Relaxed surfaces of BaTe3La3Sb (P63mc)

Miller indices refer to the conventional cell with roughly a = 4.6 Å, c = 31.4 Å. A slab's termination, or an adsorbate's site, needn't be the most stable one. Unless it was free, the lattice is the bulk crystal's, which may come from another functional.

A (10-10) slab with Ba2La2Te4 beyond the crystal's formula (Ba8La20Sb6Te22, net moment 1.1 μB), relaxed in r2SCAN+rVV10:
56
Lattice="4.6266 0 0 0 31.2937 0 0 0 34.498" pbc="T T F"
Te 0 9.562 8.291
La 2.313 11.431 9.544
La 2.313 7.621 9.589
Te 0 13.504 10.405
Sb 0 5.692 10.621
Ba 0 0.113 10.734
Ba 2.313 15.677 11.698
Te 2.313 29.156 11.968
La 2.313 4.057 12.114
Te 2.313 9.597 12.122
Te 0 17.952 12.926
La 0 11.658 13.247
Te 0 2.139 13.394
La 0 7.562 13.381
La 0 27.498 13.611
Te 2.313 13.603 14.373
La 2.313 19.667 14.548
Ba 2.313 0.054 14.741
Te 2.313 25.617 14.703
Sb 2.313 5.84 14.755
Ba 0 15.735 15.655
Sb 0 21.551 15.672
Te 0 9.673 15.935
La 0 4.065 16.071
Te 0 29.269 16.166
La 2.313 11.728 17.029
Te 2.313 17.808 17.079
La 2.313 23.287 17.08
Te 2.313 2.161 17.42
La 2.313 7.64 17.418
La 2.313 27.375 17.469
Te 0 13.622 18.332
La 0 19.712 18.427
Te 0 25.32 18.563
Ba 0 0.088 18.843
Sb 0 5.904 18.826
Sb 2.313 21.486 19.743
Te 2.313 9.971 19.795
Ba 2.313 15.701 19.757
La 2.313 4.02 19.95
Te 2.313 29.25 20.125
La 0 11.851 20.887
Te 0 17.786 21.104
La 0 23.208 21.117
La 0 27.305 21.251
Te 0 2.305 21.572
La 2.313 19.704 22.384
Te 2.313 25.244 22.376
Te 2.313 13.509 22.53
Ba 2.313 0.03 22.8
Ba 0 15.76 23.764
Sb 0 21.339 23.877
Te 0 29.15 24.093
La 2.313 23.268 24.909
La 2.313 27.078 24.954
Te 0 25.209 26.207

A (10-10) slab with Ba2La2Te8 beyond the crystal's formula (Ba6La14Sb4Te20), relaxed in r2SCAN+rVV10:
44
Lattice="4.6266 0 0 0 31.2937 0 0 0 29.1557" pbc="T T F"
Te 2.313 13.722 7.927
Ba 0 15.797 9.033
Te 0 28.585 9.165
Te 0 9.751 9.465
La 2.313 11.852 10.27
Te 2.313 2.26 10.412
Te 2.313 17.889 10.649
La 2.313 27.187 10.64
La 2.313 7.814 10.673
Ba 0 0.067 11.219
Sb 0 6.037 11.83
Te 0 13.584 11.876
Te 0 25.415 12.107
La 0 19.545 12.256
La 2.313 4.008 12.873
Te 2.313 29.177 13.161
Te 2.313 9.774 13.257
Ba 2.313 15.711 13.344
Sb 2.313 21.4 13.348
Te 0 2.077 14.314
La 0 23.251 14.527
La 0 7.604 14.629
La 0 11.717 14.56
La 0 27.364 14.596
Te 0 17.724 14.842
Ba 2.313 0.064 15.812
Sb 2.313 5.753 15.808
Te 2.313 25.421 15.899
Te 2.313 13.53 15.994
La 2.313 19.655 16.283
La 0 3.898 16.9
Te 0 9.768 17.048
Sb 0 21.684 17.326
Te 0 29.231 17.28
Ba 0 15.714 17.937
Te 2.313 2.243 18.507
La 2.313 11.54 18.515
La 2.313 23.461 18.483
Te 2.313 17.907 18.744
La 2.313 27.499 18.886
Te 0 25.398 19.691
Te 0 12.938 19.99
Ba 0 0.151 20.123
Te 2.313 29.369 21.229

A (10-10) slab with Ba4La4Te10 beyond the crystal's formula (Ba8La16Sb4Te22, net moment 1.6 μB), relaxed in r2SCAN+rVV10:
50
Lattice="4.6266 0 0 0 31.2937 0 0 0 31.8269" pbc="T T F"
Te 0 2.394 8.226
Te 2.313 13.46 9.127
Ba 2.313 0.231 9.204
Ba 0 15.586 10.158
Te 0 29.177 10.626
La 0 4.002 10.8
Te 0 9.456 10.836
La 2.313 11.621 11.502
Te 2.313 17.872 11.585
Te 2.313 2.181 12.096
La 2.313 7.592 12.16
La 2.313 27.523 12.195
Te 0 13.414 13.004
La 0 19.597 13.149
Te 0 25.608 13.282
Ba 0 0.037 13.398
Sb 0 5.843 13.495
Sb 2.313 21.505 14.249
Ba 2.313 15.659 14.267
Te 2.313 9.635 14.689
La 2.313 4.048 14.819
Te 2.313 29.249 14.815
La 0 23.259 15.632
Te 0 17.742 15.698
La 0 11.68 15.793
La 0 27.327 16.034
Te 0 2.095 16.128
La 0 7.612 16.195
Te 2.313 13.602 17.012
La 2.313 19.695 17.007
Te 2.313 25.282 17.138
Ba 2.313 0.012 17.56
Sb 2.313 5.859 17.578
Sb 0 21.49 18.332
Ba 0 15.684 18.429
Te 0 9.961 18.545
La 0 3.95 18.678
Te 0 29.061 18.823
La 2.313 11.876 19.632
Te 2.313 17.827 19.731
La 2.313 23.239 19.667
Te 2.313 2.225 20.242
La 2.313 27.268 20.325
La 0 19.649 21.027
Te 0 25.103 20.991
Te 0 13.53 21.201
Ba 0 31.233 21.669
Ba 2.313 15.878 22.623
Te 2.313 29.107 22.7
Te 0 18.041 23.601

A (10-10) slab with La2Te6 beyond the crystal's formula (Ba6La20Sb6Te24, net moment 0.3 μB), relaxed in r2SCAN+rVV10:
56
Lattice="4.6266 0 0 0 31.2937 0 0 0 30.4913" pbc="T T F"
Te 0 28.65 7.957
Te 0 9.665 8.117
Te 2.313 2.279 9.199
Te 2.313 18.157 9.187
La 2.313 7.696 9.357
La 2.313 11.525 9.359
La 2.313 27.239 9.423
Ba 0 0.093 10.047
Te 0 13.482 10.366
Sb 0 5.95 10.554
La 0 19.702 10.579
Te 0 25.47 10.871
Ba 2.313 15.749 11.52
La 2.313 3.967 11.691
Te 2.313 9.689 11.956
Sb 2.313 21.548 11.964
Te 2.313 29.204 11.951
Te 0 2.128 13.19
La 0 11.732 13.163
Te 0 17.796 13.178
La 0 23.294 13.233
La 0 7.632 13.262
La 0 27.412 13.412
Te 2.313 13.636 14.394
Sb 2.313 5.845 14.549
Ba 2.313 0.054 14.603
La 2.313 19.686 14.621
Te 2.313 25.408 14.666
Te 0 9.762 15.826
La 0 4.039 15.87
Ba 0 15.701 15.888
Sb 0 21.492 15.943
Te 0 29.282 16.097
La 2.313 11.765 17.079
La 2.313 23.279 17.229
Te 2.313 2.149 17.313
La 2.313 7.647 17.258
Te 2.313 17.775 17.301
La 2.313 27.379 17.328
Sb 0 5.901 18.527
Te 0 13.557 18.54
Te 0 25.336 18.535
La 0 19.614 18.8
Ba 0 0.103 18.972
Te 2.313 9.823 19.62
La 2.313 4.055 19.912
Sb 2.313 21.597 19.937
Te 2.313 29.129 20.125
Ba 2.313 15.739 20.445
La 0 11.592 21.068
La 0 23.343 21.135
La 0 27.172 21.133
Te 0 2.51 21.304
Te 0 17.926 21.292
Te 2.313 25.312 22.374
Te 2.313 13.003 22.535

A (10-10) slab with Ba4La2Te8 beyond the crystal's formula (Ba8La14Sb4Te20, net moment 0.9 μB), relaxed in r2SCAN+rVV10:
46
Lattice="4.6266 0 0 0 31.2937 0 0 0 29.1557" pbc="T T F"
Te 2.313 13.611 7.825
Ba 2.313 31.19 8.032
Ba 0 15.698 8.942
Te 0 28.959 9.221
Te 0 9.613 9.472
La 2.313 11.767 10.205
Te 2.313 17.936 10.423
Te 2.313 2.072 10.468
La 2.313 7.747 10.79
La 2.313 27.373 10.884
Te 0 13.523 11.735
Ba 0 0.026 11.875
Sb 0 5.923 11.929
La 0 19.592 12.04
Te 0 25.491 12.026
La 2.313 3.997 13.062
Ba 2.313 15.698 13.094
Sb 2.313 21.418 13.234
Te 2.313 9.721 13.294
Te 2.313 29.245 13.389
La 0 23.259 14.447
La 0 11.725 14.49
Te 0 2.128 14.561
Te 0 17.775 14.595
La 0 7.612 14.709
La 0 27.371 14.665
Te 2.313 13.598 15.767
Sb 2.313 5.771 15.922
Te 2.313 25.368 15.861
Ba 2.313 0.051 16.062
La 2.313 19.643 16.094
La 0 3.945 17.116
Te 0 9.845 17.13
Sb 0 21.569 17.227
Ba 0 15.673 17.28
Te 0 29.17 17.421
La 2.313 11.726 18.272
La 2.313 23.394 18.366
Te 2.313 2.289 18.733
Te 2.313 17.719 18.688
La 2.313 27.414 18.951
Te 0 25.26 19.684
Te 0 13.312 19.934
Ba 0 0.051 20.214
Ba 2.313 15.543 21.124
Te 2.313 29.258 21.331

A (10-10) slab with La2Te2 beyond the crystal's formula (Ba6La20Sb6Te20, net moment 3.2 μB), relaxed in r2SCAN+rVV10:
52
Lattice="4.6266 0 0 0 31.2937 0 0 0 34.498" pbc="T T F"
Te 0 9.772 8.258
La 2.313 7.802 9.52
La 2.313 11.602 9.555
Sb 0 5.857 10.504
Te 0 13.633 10.503
La 2.313 4.16 11.938
Ba 2.313 15.754 11.877
Te 2.313 9.728 12.105
Te 0 2.099 12.966
Te 0 17.939 13.2
La 0 7.65 13.291
La 0 11.749 13.314
La 0 27.183 13.667
Ba 2.313 31.243 14.286
Te 2.313 13.647 14.508
Sb 2.313 5.855 14.565
Te 2.313 25.396 14.745
La 2.313 19.549 14.896
La 0 3.992 15.761
Te 0 9.702 15.913
Ba 0 15.702 15.907
Sb 0 21.444 15.956
Te 0 29.23 15.957
Te 2.313 2.032 17.029
La 2.313 11.722 17.12
La 2.313 7.589 17.235
La 2.313 23.236 17.263
La 2.313 27.369 17.378
Te 2.313 17.679 17.469
Sb 0 5.798 18.542
Te 0 13.584 18.541
Ba 0 0.055 18.591
Te 0 25.349 18.585
La 0 19.639 18.737
La 2.313 3.903 19.602
Te 2.313 9.75 19.753
Sb 2.313 21.502 19.933
Te 2.313 29.293 19.99
Ba 2.313 15.597 20.212
La 0 11.536 20.831
La 0 23.296 21.207
La 0 27.396 21.184
Te 0 2.292 21.298
Te 0 17.746 21.532
Te 2.313 25.375 22.393
Ba 2.313 0.108 22.621
La 2.313 19.807 22.56
Sb 0 21.504 23.994
Te 0 29.28 23.995
La 2.313 27.249 24.943
La 2.313 23.449 24.978
Te 0 25.419 26.24

A (10-10) slab with Ba2La8Te10 beyond the crystal's formula (Ba6La20Sb4Te22, net moment 0.4 μB), relaxed in r2SCAN+rVV10:
52
Lattice="4.6266 0 0 0 31.2937 0 0 0 30.4913" pbc="T T F"
Te 0 28.699 8.099
La 0 4.245 8.15
Te 0 9.702 8.183
Te 2.313 2.249 9.03
La 2.313 7.683 9.343
La 2.313 11.543 9.463
La 2.313 27.227 9.563
Ba 0 31.279 10.307
Te 0 13.611 10.355
Sb 0 5.91 10.674
Te 0 25.352 10.891
Ba 2.313 15.741 11.734
La 2.313 4.042 11.881
Te 2.313 9.678 12.004
Te 2.313 29.234 12.02
Te 0 17.95 13.056
Te 0 2.111 13.172
La 0 11.758 13.169
La 0 7.65 13.298
La 0 23.441 13.448
La 0 27.392 13.481
Te 2.313 13.666 14.398
Sb 2.313 5.809 14.578
Ba 2.313 0.101 14.686
La 2.313 19.641 14.661
Te 2.313 25.408 14.682
La 0 3.994 15.83
Te 0 9.761 15.809
Ba 0 15.748 15.805
Sb 0 21.456 15.913
Te 0 29.313 16.094
La 2.313 7.794 17.043
La 2.313 11.745 17.01
La 2.313 23.296 17.194
Te 2.313 17.758 17.319
La 2.313 27.404 17.323
Te 2.313 2.303 17.436
Te 0 13.587 18.471
Te 0 25.325 18.487
La 0 19.689 18.61
Ba 0 0.095 18.757
Te 2.313 9.705 19.601
Sb 2.313 21.557 19.817
Te 2.313 29.258 20.136
Ba 2.313 15.632 20.185
La 0 11.58 20.929
La 0 27.19 21.029
La 0 23.33 21.148
Te 0 17.896 21.461
La 2.313 19.891 22.341
Te 2.313 25.348 22.308
Te 2.313 13.052 22.392

A (10-10) slab with Ba2La4Te4 beyond the crystal's formula (Ba6La16Sb4Te16, net moment 0.5 μB), relaxed in r2SCAN+rVV10:
42
Lattice="4.6266 0 0 0 31.2937 0 0 0 30.4913" pbc="T T F"
Te 0 9.518 8.256
La 2.313 11.41 9.482
La 2.313 7.583 9.577
Te 0 13.508 10.28
Sb 0 5.652 10.594
Ba 0 0.149 10.838
Ba 2.313 15.707 11.556
La 2.313 4.031 12.088
Te 2.313 9.597 12.074
Te 2.313 29.228 12.063
Te 0 17.945 12.83
La 0 11.694 13.149
La 0 7.559 13.353
Te 0 2.179 13.495
La 0 23.465 13.49
La 0 27.569 13.656
Te 2.313 13.672 14.23
La 2.313 19.696 14.378
Sb 2.313 5.785 14.708
Te 2.313 25.432 14.654
Ba 2.313 0.105 14.885
Ba 0 15.752 15.607
Te 0 9.785 15.838
Sb 0 21.432 15.784
La 0 4.049 16.113
Te 0 29.319 16.261
La 2.313 11.922 16.835
La 2.313 7.818 17.002
Te 2.313 17.826 16.996
La 2.313 23.206 17.138
La 2.313 27.341 17.342
Te 2.313 2.299 17.661
Te 0 13.581 18.429
La 0 19.678 18.403
Te 0 25.244 18.418
Ba 0 0.06 18.935
Ba 2.313 15.796 19.653
Sb 2.313 21.299 19.897
Te 2.313 29.155 20.212
La 0 23.23 20.914
La 0 27.057 21.009
Te 2.313 25.164 22.236

A (10-10) slab with Ba2La2Te2 beyond the crystal's formula (Ba8La20Sb6Te20, net moment 3.8 μB), relaxed in r2SCAN+rVV10:
54
Lattice="4.6266 0 0 0 31.2937 0 0 0 30.4913" pbc="T T F"
Ba 0 15.551 8.02
La 0 4.304 8.238
Te 0 9.748 8.205
Te 2.313 2.238 9.013
Te 2.313 17.791 9.18
La 2.313 7.754 9.407
La 2.313 11.621 9.432
Ba 0 0.089 10.421
Te 0 13.503 10.679
Sb 0 6.001 10.753
La 0 19.54 10.795
Te 2.313 29.086 11.652
Sb 2.313 21.467 11.847
La 2.313 4.083 11.882
Ba 2.313 15.635 11.977
Te 2.313 9.741 12.069
Te 0 2.118 13.123
La 0 23.161 13.301
La 0 27.466 13.27
La 0 7.724 13.405
La 0 11.689 13.408
Te 0 17.74 13.363
Te 2.313 25.369 14.37
Ba 2.313 31.272 14.425
Sb 2.313 5.848 14.574
Te 2.313 13.569 14.655
La 2.313 19.67 14.676
La 0 4.023 15.815
Te 0 29.216 15.837
Sb 0 21.495 15.918
Te 0 9.722 16.121
Ba 0 15.625 16.066
Te 2.313 2.093 17.129
La 2.313 23.37 17.086
La 2.313 27.336 17.083
La 2.313 7.514 17.19
La 2.313 11.819 17.222
Te 2.313 17.765 17.368
Te 0 25.388 18.423
Ba 0 31.282 18.515
Sb 0 5.82 18.644
La 0 19.73 18.609
Te 0 13.439 18.839
La 2.313 3.893 19.696
Sb 2.313 21.648 19.738
Te 2.313 29.15 19.812
Ba 2.313 15.736 20.07
La 0 23.401 21.084
La 0 27.268 21.059
Te 0 2.144 21.311
Te 0 17.885 21.479
La 2.313 19.95 22.254
Te 2.313 25.395 22.286
Ba 2.313 31.198 22.472

A (10-10) slab with Ba2 beyond the crystal's formula (Ba8La18Sb6Te18, net moment 0.1 μB), relaxed in r2SCAN+rVV10:
50
Lattice="4.6266 0 0 0 31.2937 0 0 0 30.4913" pbc="T T F"
Ba 0 15.604 8.014
Te 0 9.777 8.218
Te 2.313 17.832 9.19
La 2.313 11.668 9.422
La 2.313 7.828 9.512
Sb 0 5.873 10.484
Ba 0 31.278 10.486
Te 0 13.544 10.674
La 0 19.575 10.823
Te 2.313 29.036 11.698
La 2.313 4.134 11.855
Sb 2.313 21.498 11.876
Ba 2.313 15.676 11.977
Te 2.313 9.766 12.066
Te 0 2.139 13.072
La 0 7.677 13.305
La 0 27.415 13.34
La 0 11.699 13.396
Te 0 17.756 13.38
La 0 23.159 13.363
Ba 2.313 0.005 14.421
Sb 2.313 5.828 14.506
Te 2.313 25.329 14.461
Te 2.313 13.59 14.639
La 2.313 19.68 14.684
La 0 4.033 15.807
Te 0 29.237 15.852
Te 0 9.682 16.03
Sb 0 21.475 15.985
Ba 0 15.651 16.07
Te 2.313 2.109 17.111
La 2.313 7.512 17.128
La 2.313 27.346 17.095
La 2.313 11.769 17.152
La 2.313 23.324 17.186
Te 2.313 17.786 17.42
Te 0 25.413 18.425
Ba 0 0.029 18.514
Sb 0 5.851 18.615
La 0 19.781 18.636
Te 0 13.389 18.793
La 2.313 3.928 19.668
Te 2.313 29.191 19.817
Ba 2.313 15.631 20.005
Sb 2.313 21.52 20.008
La 0 23.474 20.979
La 0 27.314 21.069
Te 0 2.185 21.301
Te 2.313 25.424 22.273
Ba 2.313 31.25 22.477

A (10-10) slab with La8Sb2Te8 beyond the crystal's formula (Ba4La20Sb6Te20, net moment 3.4 μB), relaxed in r2SCAN+rVV10:
50
Lattice="4.6266 0 0 0 31.2937 0 0 0 30.4913" pbc="T T F"
Te 0 9.903 8.076
La 2.313 7.945 9.35
La 2.313 11.686 9.401
Te 2.313 18.212 9.408
La 2.313 23.036 9.844
Sb 0 5.973 10.289
Te 0 13.599 10.57
Te 0 24.97 10.751
La 0 19.592 10.96
La 2.313 4.204 11.635
Te 2.313 28.854 11.725
Ba 2.313 15.8 11.849
Te 2.313 9.829 11.988
Sb 2.313 21.393 12.398
Te 0 2.165 12.692
La 0 27.321 13.043
La 0 7.709 13.11
La 0 11.8 13.289
Te 0 17.69 13.617
La 0 23.249 13.574
Ba 2.313 -0.002 14.036
Sb 2.313 5.838 14.283
Te 2.313 13.595 14.708
Te 2.313 25.375 14.685
La 2.313 19.602 15.026
La 0 3.955 15.465
Te 0 9.728 15.806
Te 0 29.242 15.783
Sb 0 21.485 16.208
Ba 0 15.645 16.456
Te 2.313 2.044 16.875
La 2.313 7.602 16.917
La 2.313 27.447 17.203
La 2.313 11.674 17.449
La 2.313 23.356 17.381
Te 2.313 17.811 17.799
Sb 0 5.746 18.093
Te 0 25.476 18.503
Ba 0 0.153 18.642
Te 0 13.207 18.766
La 0 19.851 18.856
La 2.313 3.945 19.531
Te 2.313 9.324 19.741
Te 2.313 29.246 19.921
Sb 2.313 21.62 20.202
La 0 7.39 20.648
Te 0 2.565 21.083
La 0 23.592 21.141
La 0 27.333 21.09
Te 2.313 25.55 22.416

A (10-10) slab with La10Sb4Te8 beyond the crystal's formula (Ba4La22Sb8Te20, net moment 3 μB), relaxed in r2SCAN+rVV10:
54
Lattice="4.6266 0 0 0 31.2937 0 0 0 33.1624" pbc="T T F"
La 2.313 19.874 8.315
Sb 0 21.682 9.33
Te 0 9.715 9.469
Te 2.313 17.829 10.544
La 2.313 7.802 10.811
La 2.313 11.518 10.778
La 2.313 23.349 10.879
Sb 0 5.887 11.85
Te 0 13.47 11.869
La 0 19.667 12.018
Te 0 25.23 12.019
Te 2.313 29.072 13.14
Ba 2.313 15.656 13.156
La 2.313 4.172 13.259
Te 2.313 9.72 13.41
Sb 2.313 21.461 13.371
La 0 27.439 14.333
Te 0 2.203 14.355
La 0 7.665 14.635
La 0 11.72 14.632
La 0 23.296 14.638
Te 0 17.702 14.672
Ba 2.313 0.034 15.614
Sb 2.313 5.846 15.893
Te 2.313 25.394 15.899
Te 2.313 13.542 15.98
La 2.313 19.638 16.013
La 0 3.991 17.149
Te 0 29.189 17.183
Te 0 9.747 17.263
Sb 0 21.493 17.27
Ba 0 15.681 17.549
Te 2.313 2.055 18.491
La 2.313 7.65 18.524
La 2.313 23.312 18.527
La 2.313 27.367 18.531
La 2.313 11.792 18.829
Te 2.313 17.85 18.808
Sb 0 5.814 19.791
Te 0 25.367 19.753
La 0 19.819 19.903
Ba 0 0.009 20.007
Te 0 13.425 20.022
La 2.313 4.02 21.145
Te 2.313 9.583 21.144
Sb 2.313 21.534 21.312
Te 2.313 29.117 21.294
La 0 7.702 22.284
La 0 23.449 22.352
La 0 27.165 22.384
Te 0 2.182 22.618
Te 2.313 25.361 23.694
Sb 2.313 6.035 23.833
La 0 4.227 24.848
